Relaxed structures: Se in Ag

A learned potential found and relaxed each structure, and DFT relaxed its atoms further wherever its forces called for that.

A periodic bicrystal of Ag with high-angle grain boundaries, with one Se atom (Ag87Se), relaxed in r2SCAN:
88
Lattice="8.2096 0 0 0 9.1786 0 -2.0866 -0.9943 21.018" pbc="T T T"
Ag 0.009 0.002 0.018
Ag 4.128 0.001 0.019
Ag 2.069 4.588 0.028
Ag 6.174 4.589 0.023
Ag 6.173 1.832 0.938
Ag 2.068 1.838 0.955
Ag 0.017 6.431 0.971
Ag 4.119 6.431 0.97
Ag 0.013 3.653 1.815
Ag 4.122 3.654 1.812
Ag 2.068 8.247 1.815
Ag 6.172 8.244 1.815
Ag 0.013 0.951 2.784
Ag 4.12 0.952 2.782
Ag 2.068 5.544 2.79
Ag 6.171 5.541 2.789
Ag 2.066 2.734 3.807
Ag 6.17 2.732 3.803
Ag 0.011 7.328 3.827
Ag 4.119 7.324 3.82
Ag 2.07 -0.028 4.419
Ag 6.167 -0.029 4.417
Ag 0.014 4.558 4.421
Ag 4.12 4.551 4.422
Ag 0.006 1.782 5.721
Ag 4.114 1.779 5.73
Ag 2.058 6.373 5.727
Ag 6.164 6.37 5.728
Ag 2.041 -0.016 7.032
Ag 6.166 -0.014 7.029
Ag -0.002 4.573 7.035
Ag 4.104 4.585 7.037
Ag 2.052 2.753 7.634
Ag 6.156 2.753 7.64
Ag -0.002 7.337 7.638
Ag 4.106 7.346 7.62
Ag -0.002 0.97 8.67
Ag 4.103 0.97 8.653
Ag 2.044 5.56 8.668
Ag 6.162 5.56 8.669
Ag -0.002 3.665 9.647
Ag 4.101 3.66 9.633
Ag 2.05 8.251 9.64
Ag 6.154 8.252 9.638
Ag 2.046 1.86 10.518
Ag 6.157 1.859 10.519
Ag 4.103 6.434 10.494
Ag -0.003 6.456 10.53
Ag 4.101 0.074 11.35
Ag -0.003 0.035 11.41
Ag 2.051 4.639 11.4
Ag 6.15 4.638 11.403
Ag -0.005 2.714 12.378
Ag 4.101 2.788 12.364
Ag 2.057 7.32 12.376
Ag 6.144 7.321 12.372
Ag -0.006 5.548 13.342
Ag 2.038 0.984 13.41
Ag 6.161 0.983 13.411
Ag 4.098 5.543 13.449
Ag 2.033 3.732 14.014
Ag 6.167 3.731 14.018
Ag -0.005 8.297 14.024
Se 4.1 8.379 13.982
Ag -0.009 1.858 15.33
Ag 4.094 2.064 15.359
Ag 1.907 6.329 15.38
Ag 6.28 6.329 15.376
Ag 2.011 3.628 16.641
Ag 6.168 3.63 16.644
Ag -0.016 8.215 16.646
Ag 4.087 8.196 16.552
Ag 2.046 0.868 17.233
Ag 6.133 0.869 17.237
Ag 4.089 5.44 17.237
Ag -0.015 5.446 17.34
Ag -0.016 2.636 18.292
Ag 4.089 2.658 18.278
Ag 2.06 7.245 18.266
Ag 6.116 7.244 18.263
Ag -0.016 -0.066 19.246
Ag 4.086 -0.07 19.189
Ag 2.039 4.535 19.26
Ag 6.137 4.535 19.261
Ag 6.134 1.75 20.097
Ag 2.041 1.75 20.094
Ag 4.088 6.345 20.108
Ag -0.017 6.358 20.113

A periodic bicrystal of Ag with high-angle grain boundaries, with one Se atom (Ag87Se), relaxed in r2SCAN:
88
Lattice="8.2096 0 0 0 9.1786 0 -2.0866 -0.9943 21.018" pbc="T T T"
Ag 0.011 0.023 0.023
Ag 4.122 0.023 0.023
Ag 2.067 4.622 0.041
Ag 6.171 4.619 0.034
Ag 2.066 1.864 0.968
Ag 6.171 1.863 0.962
Ag 0.012 6.454 0.963
Ag 4.119 6.455 0.962
Ag 0.012 3.677 1.821
Ag 4.119 3.677 1.821
Ag 2.066 8.268 1.814
Ag 6.17 8.265 1.818
Ag 0.012 0.972 2.782
Ag 4.118 0.972 2.783
Ag 2.065 5.565 2.79
Ag 6.169 5.566 2.79
Ag 2.064 2.754 3.821
Ag 6.168 2.753 3.814
Ag 0.012 7.344 3.815
Ag 4.115 7.344 3.816
Ag 2.065 -0.01 4.417
Ag 6.169 -0.009 4.418
Ag 0.011 4.58 4.419
Ag 4.118 4.58 4.418
Ag 0.005 1.763 5.726
Ag 4.111 1.763 5.73
Ag 2.056 6.354 5.732
Ag 6.166 6.356 5.733
Ag 2.054 -0.044 7.037
Ag 6.157 -0.044 7.037
Ag 0.001 4.549 7.036
Ag 4.106 4.547 7.034
Ag 2.054 2.722 7.642
Ag 6.158 2.722 7.642
Ag 4.106 7.31 7.642
Ag 0.002 7.313 7.651
Ag 0.001 0.943 8.663
Ag 4.106 0.942 8.667
Ag 2.055 5.533 8.669
Ag 6.156 5.533 8.669
Ag 0 3.64 9.628
Ag 4.105 3.639 9.633
Ag 2.059 8.223 9.639
Ag 6.151 8.222 9.639
Ag 2.056 1.829 10.506
Ag 6.153 1.829 10.506
Ag -0.001 6.416 10.514
Ag 4.105 6.415 10.522
Ag 0 0.008 11.385
Ag 4.104 0.014 11.4
Ag 2.056 4.609 11.395
Ag 6.152 4.608 11.396
Ag 0 2.736 12.316
Ag 4.103 2.724 12.366
Ag 2.056 7.293 12.373
Ag 6.151 7.294 12.373
Ag 2.077 0.924 13.328
Ag 6.127 0.923 13.329
Ag -0.003 5.539 13.381
Ag 4.103 5.513 13.42
Ag 2.055 3.706 14.003
Ag 6.152 3.704 14.004
Ag -0.001 8.276 14.005
Ag 4.103 8.279 14.013
Se -0.014 1.846 15.289
Ag 4.092 1.868 15.322
Ag 2.031 6.465 15.321
Ag 6.159 6.464 15.321
Ag 2.034 3.658 16.644
Ag 6.137 3.66 16.646
Ag -0.019 8.23 16.645
Ag 4.086 8.245 16.633
Ag 4.086 5.473 17.216
Ag 2.053 0.884 17.313
Ag 6.12 0.885 17.312
Ag -0.017 5.495 17.259
Ag -0.019 2.702 18.338
Ag 4.086 2.686 18.283
Ag 2.041 7.257 18.275
Ag 6.131 7.257 18.275
Ag 4.086 -0.032 19.247
Ag -0.019 -0.035 19.259
Ag 2.039 4.562 19.251
Ag 6.132 4.563 19.251
Ag 2.036 1.787 20.117
Ag 6.134 1.787 20.117
Ag -0.02 6.373 20.105
Ag 4.085 6.373 20.101

A periodic bicrystal of Ag with high-angle grain boundaries, with one Se atom (Ag87Se), relaxed in r2SCAN:
88
Lattice="8.2096 0 0 0 9.1786 0 -2.0866 -0.9943 21.018" pbc="T T T"
Ag 0.015 0.023 0.015
Ag 4.121 0.025 0.009
Ag 2.071 4.614 0.029
Ag 6.17 4.616 0.03
Ag 2.067 1.861 0.956
Ag 6.173 1.861 0.955
Ag 0.014 6.452 0.967
Ag 4.121 6.453 0.965
Ag 0.016 3.674 1.813
Ag 4.119 3.674 1.82
Ag 2.069 8.266 1.803
Ag 6.17 8.265 1.806
Ag 0.012 0.973 2.779
Ag 4.12 0.972 2.774
Ag 2.067 5.562 2.785
Ag 6.169 5.563 2.79
Ag 2.063 2.756 3.818
Ag 6.171 2.755 3.813
Ag 0.013 7.348 3.811
Ag 4.117 7.347 3.816
Ag 2.065 -0.008 4.407
Ag 6.17 -0.008 4.409
Ag 0.012 4.578 4.415
Ag 4.118 4.579 4.42
Ag 0.01 1.766 5.722
Ag 4.107 1.765 5.718
Ag 2.057 6.362 5.714
Ag 6.167 6.365 5.718
Ag 2.051 -0.045 7.02
Ag 6.157 -0.047 7.023
Ag 0.007 4.545 7.03
Ag 4.095 4.544 7.033
Ag 2.051 2.717 7.636
Ag 6.158 2.726 7.599
Ag 0.001 7.308 7.624
Ag 4.103 7.307 7.624
Ag 0 0.943 8.654
Ag 4.103 0.944 8.65
Ag 2.05 5.52 8.672
Ag 6.156 5.524 8.653
Ag 0.001 3.625 9.631
Ag 4.1 3.626 9.634
Ag 2.05 8.206 9.614
Ag 6.156 8.21 9.626
Ag 2.05 1.815 10.526
Ag 6.155 1.813 10.474
Ag 0.006 6.409 10.518
Ag 4.093 6.409 10.517
Ag 0.004 0.002 11.357
Ag 4.094 0.001 11.354
Ag 2.05 4.598 11.404
Ag 6.155 4.588 11.368
Ag -0.02 2.71 12.349
Ag 4.119 2.709 12.35
Ag 6.153 7.251 12.332
Ag 2.048 7.323 12.384
Ag 2.047 0.92 13.379
Ag 0.02 5.528 13.391
Ag 4.076 5.527 13.389
Se 6.148 1.021 13.893
Ag 2.049 3.677 14.004
Ag 6.155 3.786 14.015
Ag -0.04 8.283 13.983
Ag 4.134 8.282 13.983
Ag 6.146 6.406 15.329
Ag 2.043 6.513 15.299
Ag 0.09 1.932 15.411
Ag 3.993 1.932 15.415
Ag 2.037 3.668 16.633
Ag -0.008 8.233 16.622
Ag 4.083 8.233 16.621
Ag 6.14 3.666 16.651
Ag -0.008 5.475 17.226
Ag 4.081 5.475 17.225
Ag 2.037 0.878 17.283
Ag 6.141 0.882 17.285
Ag -0.018 2.689 18.29
Ag 4.09 2.688 18.292
Ag 2.036 7.25 18.268
Ag 6.142 7.253 18.259
Ag -0.017 -0.034 19.233
Ag 4.087 -0.034 19.232
Ag 2.035 4.562 19.249
Ag 6.139 4.561 19.259
Ag 2.035 1.785 20.108
Ag 6.139 1.781 20.103
Ag -0.02 6.369 20.095
Ag 4.09 6.37 20.094

A periodic bicrystal of Ag with high-angle grain boundaries, with one Se atom (Ag88Se), relaxed in r2SCAN:
89
Lattice="8.2096 0 0 0 9.1786 0 -2.0866 -0.9943 21.018" pbc="T T T"
Ag 6.165 1.843 0.843
Ag 2.059 1.868 0.884
Ag -0.006 6.463 0.917
Ag 4.123 6.463 0.918
Ag 0.03 3.697 1.746
Ag 4.087 3.696 1.746
Ag 2.059 8.293 1.752
Ag 6.162 8.283 1.78
Ag 0.027 0.955 2.712
Ag 4.088 0.955 2.708
Ag 2.056 5.615 2.676
Ag 6.163 5.579 2.74
Ag 6.163 2.703 3.462
Ag 2.057 2.706 3.738
Ag -0.006 7.384 3.743
Ag 4.118 7.385 3.738
Ag 2.057 -0.029 4.404
Ag 6.159 0.049 4.401
Ag 0.174 4.645 4.368
Ag 3.938 4.648 4.367
Ag 0.092 1.638 5.739
Ag 4.009 1.639 5.748
Se 6.157 3.944 5.748
Ag 2.052 6.475 5.726
Ag 6.157 6.703 5.72
Ag 2.044 -0.073 7.049
Ag 6.151 0.015 7.058
Ag 0.197 4.599 7.09
Ag 3.895 4.594 7.089
Ag 2.044 2.65 7.747
Ag -0.021 7.34 7.716
Ag 4.112 7.338 7.712
Ag 6.149 2.66 8.022
Ag 4.073 0.912 8.749
Ag 6.148 5.537 8.707
Ag 0.015 0.913 8.752
Ag 2.046 5.587 8.794
Ag 0.021 3.646 9.716
Ag 4.066 3.645 9.717
Ag 2.043 8.247 9.703
Ag 6.149 8.232 9.675
Ag 2.044 1.819 10.617
Ag -0.022 6.418 10.566
Ag 4.109 6.419 10.567
Ag 6.146 1.795 10.659
Ag 6.145 4.586 11.427
Ag -0.01 -0.003 11.46
Ag 4.094 -0.002 11.458
Ag 2.044 4.607 11.474
Ag -0.002 2.689 12.437
Ag 4.084 2.689 12.439
Ag 2.042 7.278 12.404
Ag 6.146 7.277 12.402
Ag -0.017 5.488 13.432
Ag 4.098 5.49 13.434
Ag 2.04 0.896 13.469
Ag 6.144 0.896 13.472
Ag 6.145 3.671 14.026
Ag -0.009 8.244 14.032
Ag 4.092 8.245 14.029
Ag 2.041 3.674 14.05
Ag -0.016 1.861 15.337
Ag 4.084 1.858 15.342
Ag 2.032 6.438 15.321
Ag 6.141 6.443 15.324
Ag 2.032 3.628 16.647
Ag 6.13 3.634 16.628
Ag -0.026 8.211 16.63
Ag 4.082 8.211 16.626
Ag 2.029 0.855 17.196
Ag 6.134 0.861 17.191
Ag -0.024 5.447 17.213
Ag 4.082 5.453 17.203
Ag -0.029 2.65 18.238
Ag 2.027 7.23 18.238
Ag 6.132 7.232 18.244
Ag 4.084 2.65 18.251
Ag -0.027 -0.048 19.204
Ag 4.079 -0.047 19.193
Ag 6.119 4.548 19.218
Ag 2.038 4.553 19.224
Ag 2.021 1.774 20.036
Ag 6.137 1.772 20.041
Ag -0.027 6.358 20.061
Ag 4.079 6.364 20.069
Ag -2.079 -0.981 20.977
Ag 2.025 -0.98 20.973
Ag -0.028 3.625 20.967
Ag 4.078 3.606 21.005

A periodic bicrystal of Ag with high-angle grain boundaries, with one Se atom (Ag95Se), relaxed in r2SCAN:
96
Lattice="8.7076 0 0 0 8.7076 0 0 -0.8708 22.5395" pbc="T T T"
Ag 0.719 1.191 0.405
Ag 3.628 1.191 0.405
Ag 6.527 1.201 0.401
Ag 2.173 3.618 1.043
Ag 5.07 3.628 1.049
Ag 7.984 3.628 1.049
Ag 0.73 6.09 1.647
Ag 3.616 6.09 1.647
Ag 6.527 6.069 1.608
Ag 2.173 8.512 2.443
Ag 5.07 8.503 2.427
Ag 7.985 8.503 2.427
Ag 0.716 2.161 3.171
Ag 3.63 2.161 3.171
Ag 6.527 2.185 3.156
Ag 2.173 4.634 3.698
Ag 5.059 4.64 3.712
Ag 7.996 4.64 3.712
Ag 0.768 6.982 4.368
Ag 3.579 6.982 4.368
Se 6.527 6.96 4.39
Ag 2.173 2.672 5.582
Ag 5.077 2.654 5.584
Ag 7.978 2.654 5.584
Ag 0.739 0.315 6.196
Ag 3.607 0.315 6.196
Ag 6.527 0.299 6.196
Ag 2.173 6.542 6.804
Ag 5.046 6.541 6.829
Ag 8.008 6.541 6.829
Ag 0.719 4.172 7.508
Ag 3.627 4.172 7.508
Ag 6.527 4.17 7.518
Ag 5.078 1.73 8.253
Ag 7.977 1.73 8.253
Ag 2.173 1.756 8.267
Ag 0.721 8.012 8.894
Ag 3.626 8.012 8.894
Ag 6.527 8.007 8.898
Ag 2.173 5.596 9.565
Ag 5.078 5.598 9.559
Ag 7.977 5.598 9.559
Ag 0.718 3.185 10.281
Ag 3.628 3.185 10.281
Ag 6.527 3.181 10.284
Ag 2.173 0.759 10.963
Ag 5.078 0.766 10.969
Ag 7.977 0.766 10.969
Ag 0.721 7.055 11.626
Ag 3.626 7.055 11.626
Ag 6.527 7.056 11.626
Ag 2.173 4.63 12.301
Ag 5.076 4.634 12.302
Ag 7.978 4.634 12.302
Ag 0.724 2.22 13.024
Ag 3.622 2.22 13.024
Ag 6.527 2.222 13.031
Ag 2.173 -0.189 13.699
Ag 5.076 -0.186 13.699
Ag 7.978 -0.186 13.699
Ag 0.724 6.084 14.326
Ag 3.623 6.084 14.326
Ag 6.527 6.085 14.326
Ag 2.173 3.646 15.071
Ag 5.076 3.646 15.068
Ag 7.979 3.646 15.068
Ag 0.723 1.282 15.793
Ag 3.624 1.282 15.793
Ag 6.527 1.285 15.796
Ag 2.173 7.523 16.415
Ag 5.075 7.524 16.406
Ag 7.979 7.524 16.406
Ag 0.722 5.167 16.984
Ag 3.624 5.167 16.984
Ag 6.527 5.168 16.982
Ag 2.173 0.866 18.213
Ag 5.075 0.863 18.212
Ag 7.979 0.863 18.212
Ag 6.527 3.197 18.849
Ag 0.724 3.196 18.85
Ag 3.623 3.196 18.85
Ag 2.173 5.683 19.389
Ag 5.074 5.685 19.391
Ag 7.98 5.685 19.391
Ag 0.721 -0.659 20.119
Ag 3.626 -0.659 20.119
Ag 6.527 -0.659 20.118
Ag 2.173 1.749 20.912
Ag 5.075 1.754 20.905
Ag 7.979 1.754 20.905
Ag 0.724 4.218 21.508
Ag 3.622 4.218 21.508
Ag 6.527 4.215 21.501
Ag 2.173 6.644 22.149
Ag 5.077 6.649 22.157
Ag 7.978 6.649 22.157

A periodic bicrystal of Ag with high-angle grain boundaries, with one Se atom (Ag95Se), relaxed in r2SCAN:
96
Lattice="8.7076 0 0 0 8.7076 0 0 -0.8708 22.5395" pbc="T T T"
Ag 0.72 1.214 0.423
Ag 3.626 1.214 0.423
Ag 6.527 1.212 0.418
Ag 2.173 3.647 1.064
Ag 5.078 3.646 1.064
Ag 7.976 3.646 1.064
Ag 0.724 6.102 1.669
Ag 3.623 6.102 1.669
Ag 6.527 6.098 1.656
Ag 2.173 8.514 2.448
Ag 5.076 8.51 2.453
Ag 7.978 8.51 2.453
Ag 0.723 2.169 3.177
Ag 3.624 2.169 3.177
Ag 6.527 2.164 3.18
Ag 2.173 4.65 3.735
Ag 5.074 4.648 3.731
Ag 7.98 4.648 3.731
Ag 0.723 6.985 4.357
Ag 3.623 6.985 4.357
Ag 6.527 6.98 4.351
Ag 2.173 2.658 5.589
Ag 5.077 2.655 5.585
Ag 7.977 2.655 5.585
Ag 0.723 0.302 6.175
Ag 3.624 0.302 6.175
Ag 6.527 0.296 6.176
Ag 2.173 6.533 6.774
Ag 5.076 6.538 6.772
Ag 7.978 6.538 6.772
Ag 0.72 4.174 7.502
Ag 3.626 4.174 7.502
Ag 6.527 4.176 7.5
Ag 5.076 1.733 8.249
Ag 7.978 1.733 8.249
Ag 2.173 1.731 8.252
Ag 0.722 7.998 8.876
Ag 3.625 7.998 8.876
Ag 6.527 7.997 8.883
Ag 2.173 5.592 9.549
Ag 5.077 5.595 9.549
Ag 7.977 5.595 9.549
Ag 0.722 3.179 10.271
Ag 3.624 3.179 10.271
Ag 6.527 3.179 10.269
Ag 2.173 0.748 10.948
Ag 5.077 0.748 10.95
Ag 7.977 0.748 10.95
Ag 0.722 7.039 11.613
Ag 3.625 7.039 11.613
Ag 6.527 7.037 11.63
Ag 2.173 4.619 12.301
Ag 5.077 4.621 12.295
Ag 7.978 4.621 12.295
Ag 0.724 2.197 13.007
Ag 3.623 2.197 13.007
Ag 6.527 2.199 13.005
Ag 2.173 -0.215 13.68
Ag 5.074 -0.222 13.69
Ag 7.981 -0.222 13.69
Ag 0.721 6.067 14.324
Ag 3.625 6.067 14.324
Ag 6.527 6.055 14.353
Ag 5.07 3.616 15.05
Ag 7.984 3.616 15.05
Ag 2.173 3.608 15.067
Ag 6.527 1.222 15.745
Ag 0.719 1.24 15.766
Ag 3.628 1.24 15.766
Ag 2.173 7.518 16.404
Ag 5.085 7.489 16.454
Ag 7.969 7.489 16.454
Ag 0.738 5.15 16.97
Ag 3.609 5.15 16.97
Ag 6.527 5.105 16.999
Ag 2.173 0.877 18.198
Ag 5.065 0.875 18.197
Ag 7.989 0.875 18.197
Ag 0.757 3.214 18.876
Ag 3.59 3.214 18.876
Se 6.527 3.212 18.925
Ag 2.173 5.719 19.39
Ag 5.038 5.788 19.372
Ag 8.016 5.788 19.372
Ag 0.725 -0.616 20.134
Ag 3.622 -0.616 20.134
Ag 6.527 -0.627 20.14
Ag 2.173 1.773 20.924
Ag 5.05 1.761 20.95
Ag 8.005 1.761 20.95
Ag 0.732 4.256 21.528
Ag 3.615 4.256 21.528
Ag 6.527 4.259 21.523
Ag 2.173 6.676 22.171
Ag 5.074 6.662 22.165
Ag 7.98 6.662 22.165

A periodic bicrystal of Ag with high-angle grain boundaries, with one Se atom (Ag95Se), relaxed in r2SCAN:
96
Lattice="8.7076 0 0 0 8.7076 0 0 -0.8708 22.5395" pbc="T T T"
Ag 0.722 1.185 0.409
Ag 3.626 1.188 0.412
Ag 6.526 1.188 0.412
Ag 2.173 3.608 1.04
Ag 7.979 3.608 1.04
Ag 5.076 3.61 1.056
Ag 0.722 6.076 1.646
Ag 3.63 6.078 1.652
Ag 6.521 6.078 1.652
Ag 2.175 8.48 2.426
Ag 5.076 8.484 2.435
Ag 7.977 8.48 2.426
Ag 0.722 2.145 3.178
Ag 3.621 2.146 3.178
Ag 6.531 2.146 3.178
Ag 2.177 4.629 3.681
Ag 5.076 4.627 3.719
Ag 7.975 4.629 3.681
Ag 0.722 6.972 4.343
Ag 3.626 6.966 4.353
Ag 6.526 6.966 4.353
Ag 5.076 2.645 5.588
Ag 2.188 2.661 5.582
Ag 7.964 2.661 5.582
Ag 0.722 0.305 6.172
Ag 3.619 0.3 6.179
Ag 6.533 0.3 6.179
Ag 2.192 6.581 6.777
Ag 5.076 6.566 6.788
Ag 7.959 6.581 6.777
Ag 3.656 4.183 7.52
Ag 6.496 4.183 7.52
Se 0.722 4.279 7.468
Ag 2.189 1.718 8.262
Ag 5.076 1.747 8.258
Ag 7.962 1.718 8.262
Ag 0.722 8.032 8.904
Ag 3.629 8.02 8.893
Ag 6.523 8.02 8.893
Ag 2.191 5.634 9.595
Ag 5.076 5.614 9.563
Ag 7.961 5.634 9.595
Ag 0.722 3.188 10.286
Ag 3.629 3.19 10.291
Ag 6.522 3.19 10.291
Ag 2.175 0.777 10.967
Ag 5.076 0.767 10.965
Ag 7.976 0.777 10.967
Ag 0.722 7.07 11.636
Ag 3.624 7.065 11.628
Ag 6.528 7.065 11.628
Ag 2.173 4.637 12.305
Ag 5.076 4.641 12.303
Ag 7.979 4.637 12.305
Ag 0.722 2.225 13.024
Ag 3.627 2.222 13.031
Ag 6.525 2.222 13.031
Ag 2.173 -0.182 13.697
Ag 5.076 -0.186 13.692
Ag 7.978 -0.182 13.697
Ag 0.722 6.084 14.327
Ag 3.624 6.084 14.324
Ag 6.528 6.084 14.324
Ag 2.173 3.651 15.066
Ag 5.076 3.652 15.062
Ag 7.979 3.651 15.066
Ag 0.722 1.28 15.789
Ag 3.625 1.279 15.792
Ag 6.526 1.279 15.792
Ag 2.174 7.522 16.396
Ag 5.076 7.523 16.393
Ag 7.978 7.522 16.396
Ag 0.722 5.165 16.99
Ag 3.625 5.165 16.988
Ag 6.526 5.165 16.988
Ag 2.173 0.86 18.21
Ag 5.076 0.859 18.213
Ag 7.978 0.86 18.21
Ag 0.722 3.191 18.864
Ag 3.625 3.192 18.865
Ag 6.527 3.192 18.865
Ag 2.174 5.673 19.398
Ag 5.076 5.673 19.399
Ag 7.977 5.673 19.398
Ag 0.722 -0.659 20.129
Ag 3.624 -0.657 20.131
Ag 6.527 -0.657 20.131
Ag 2.173 1.744 20.911
Ag 5.076 1.747 20.915
Ag 7.978 1.744 20.911
Ag 0.722 4.211 21.516
Ag 3.626 4.21 21.52
Ag 6.526 4.21 21.52
Ag 2.174 6.636 22.154
Ag 5.076 6.639 22.153
Ag 7.977 6.636 22.154

A periodic bicrystal of Ag with high-angle grain boundaries, with one Se atom (Ag96Se), relaxed in r2SCAN:
97
Lattice="8.7076 0 0 0 8.7076 0 0 -0.8708 22.5395" pbc="T T T"
Ag 0.721 1.193 0.484
Ag 3.624 1.194 0.475
Ag 6.527 1.193 0.484
Ag 2.176 3.626 1.107
Ag 5.072 3.626 1.107
Ag 7.978 3.62 1.116
Ag 0.722 6.082 1.727
Ag 3.624 6.073 1.702
Ag 6.526 6.082 1.727
Ag 2.178 8.49 2.503
Ag 5.07 8.49 2.503
Ag 7.978 8.5 2.52
Ag 3.624 2.147 3.207
Ag 0.725 2.153 3.204
Ag 6.523 2.153 3.204
Ag 2.176 4.63 3.764
Ag 5.072 4.63 3.764
Ag 7.978 4.639 3.77
Ag 0.726 6.958 4.383
Ag 3.624 6.951 4.38
Ag 6.522 6.958 4.383
Ag 2.176 2.644 5.594
Ag 5.072 2.644 5.594
Ag 7.978 2.648 5.586
Ag 0.725 0.306 6.147
Ag 6.523 0.306 6.147
Ag 3.624 0.292 6.158
Ag 2.174 6.54 6.781
Ag 5.074 6.54 6.781
Ag 7.978 6.552 6.768
Ag 0.724 4.188 7.458
Ag 3.624 4.179 7.488
Ag 6.524 4.188 7.458
Ag 2.182 1.737 8.231
Ag 5.066 1.737 8.231
Ag 7.978 1.745 8.213
Ag 0.727 8.021 8.835
Ag 6.521 8.021 8.835
Ag 3.624 7.998 8.859
Ag 2.174 5.604 9.527
Ag 5.074 5.604 9.527
Ag 7.978 5.621 9.472
Ag 0.731 3.197 10.201
Ag 6.518 3.197 10.201
Ag 3.624 3.201 10.258
Ag 2.189 0.764 10.906
Ag 5.059 0.764 10.906
Ag 7.978 0.775 10.876
Ag 0.733 7.08 11.545
Ag 6.516 7.08 11.545
Ag 3.624 7.043 11.601
Ag 7.978 4.701 12.119
Ag 2.161 4.639 12.27
Ag 5.087 4.639 12.27
Ag 0.744 2.199 12.911
Ag 6.504 2.199 12.911
Ag 3.624 2.224 12.993
Ag 2.198 -0.195 13.636
Ag 5.05 -0.195 13.636
Ag 7.978 -0.192 13.587
Ag 0.757 6.137 14.271
Ag 3.624 6.066 14.318
Ag 6.491 6.137 14.271
Ag 7.978 3.811 14.64
Ag 2.18 3.642 15.014
Ag 5.068 3.642 15.014
Ag 0.795 1.145 15.655
Ag 6.453 1.145 15.655
Ag 3.624 1.28 15.805
Ag 7.978 7.478 16.322
Ag 2.191 7.515 16.404
Ag 5.058 7.515 16.404
Se 7.978 2.922 17.009
Ag 3.624 5.138 16.994
Ag 0.799 5.217 17.009
Ag 6.449 5.217 17.009
Ag 2.17 0.837 18.246
Ag 5.078 0.837 18.246
Ag 7.978 0.608 18.335
Ag 3.624 3.184 18.893
Ag 0.838 3.247 19.092
Ag 6.41 3.247 19.092
Ag 2.193 5.728 19.441
Ag 5.055 5.728 19.441
Ag 7.978 5.749 19.448
Ag 3.624 -0.641 20.196
Ag 0.75 -0.66 20.252
Ag 6.499 -0.66 20.252
Ag 2.184 1.738 20.992
Ag 5.064 1.738 20.992
Ag 7.978 1.751 20.98
Ag 3.624 4.22 21.552
Ag 0.716 4.255 21.622
Ag 6.533 4.255 21.622
Ag 2.184 6.644 22.239
Ag 5.064 6.644 22.239
Ag 7.978 6.655 22.256

A periodic bicrystal of Ag with high-angle grain boundaries, with one Se atom (Ag99Se), relaxed in r2SCAN:
100
Lattice="8.7076 -2.9025 0 2.9025 8.7076 0 2.322 1.161 21.1991" pbc="T T T"
Ag 2.874 -0.024 0.037
Ag 5.763 -0.021 0.027
Ag 8.687 -0.018 0.026
Ag 2.854 2.881 0.011
Ag 5.773 2.878 0.03
Ag 8.686 2.891 0.04
Ag 2.862 5.787 0.042
Ag 5.784 5.775 0.024
Ag 8.672 5.781 0.018
Ag 11.588 5.782 0.024
Ag 7.227 1.436 2.019
Ag 4.333 7.234 2.029
Ag 7.219 -1.49 2.073
Ag 4.284 1.443 2.081
Ag 10.152 1.409 2.107
Ag 1.442 1.465 2.102
Ag 4.302 4.301 2.088
Ag 7.243 4.361 2.099
Ag 10.096 4.363 2.099
Ag 7.26 7.204 2.094
Ag 2.893 -0.095 4.082
Ag 8.593 -0.034 4.091
Ag 5.765 0.055 4.06
Ag 8.686 2.818 4.083
Ag 5.839 2.879 4.062
Ag 5.698 5.76 4.087
Ag 11.656 5.796 4.064
Ag 2.86 5.867 4.067
Ag 2.881 2.905 4.351
Ag 8.693 5.813 4.351
Ag 7.255 1.49 6.281
Ag 4.351 7.294 6.285
Ag 3.267 0.972 6.544
Ag 9.075 3.872 6.546
Ag 5.48 -0.871 6.572
Ag 9.647 -0.28 6.564
Ag 4.903 3.309 6.555
Ag 2.575 4.929 6.571
Ag 6.748 5.526 6.564
Ag 10.702 6.214 6.55
Ag 7.563 -0.487 8.544
Ag 1.174 0.603 8.539
Ag 5.273 1.22 8.549
Ag 9.269 1.801 8.546
Ag 6.986 3.505 8.542
Ag 4.66 5.318 8.545
Ag 6.365 7.61 8.543
Ag 2.927 2.952 8.612
Ag 11.077 4.124 8.552
Ag 8.731 5.853 8.613
Ag 5.53 -0.811 10.6
Ag 9.59 -0.239 10.595
Ag 3.204 0.919 10.609
Ag 7.281 1.515 10.616
Ag 11.335 2.093 10.601
Ag 4.959 3.265 10.605
Ag 9.02 3.824 10.618
Ag 6.685 5.574 10.591
Ag 10.76 6.167 10.612
Ag 4.377 7.323 10.621
Ag 5.247 1.219 12.597
Ag 2.887 2.974 12.646
Ag 11.059 4.121 12.619
Ag 7.598 -0.515 12.673
Ag 9.301 1.762 12.672
Ag 6.987 3.575 12.661
Ag 4.69 5.292 12.678
Ag 8.688 5.88 12.654
Ag 12.788 6.478 12.688
Ag 6.398 7.579 12.687
Ag 3.269 0.933 14.641
Ag 4.904 3.216 14.647
Ag 9.069 3.786 14.649
Ag 7.224 1.582 14.674
Ag 11.369 2.12 14.667
Ag 10.678 6.1 14.658
Ag 4.31 7.383 14.693
Ag 8.487 7.964 14.672
Ag 9.564 -0.261 14.939
Ag 6.741 5.516 14.872
Ag 5.23 1.203 16.869
Ag 10.907 4.054 16.885
Ag 2.216 1.162 17.143
Ag 8.015 3.991 17.139
Ag 8.148 6.87 17.145
Se 5.296 6.957 17.127
Ag 8.165 1.133 17.172
Ag 10.994 1.073 17.151
Ag 5.176 4.097 17.189
Ag 10.981 7.027 17.17
Ag 3.765 2.571 19.148
Ag 9.574 5.464 19.147
Ag 6.61 -0.291 19.16
Ag 9.549 -0.311 19.229
Ag 6.629 2.561 19.165
Ag 9.563 2.613 19.166
Ag 3.694 5.514 19.165
Ag 6.669 5.474 19.243
Ag 12.421 5.486 19.175
Ag 6.674 8.433 19.163
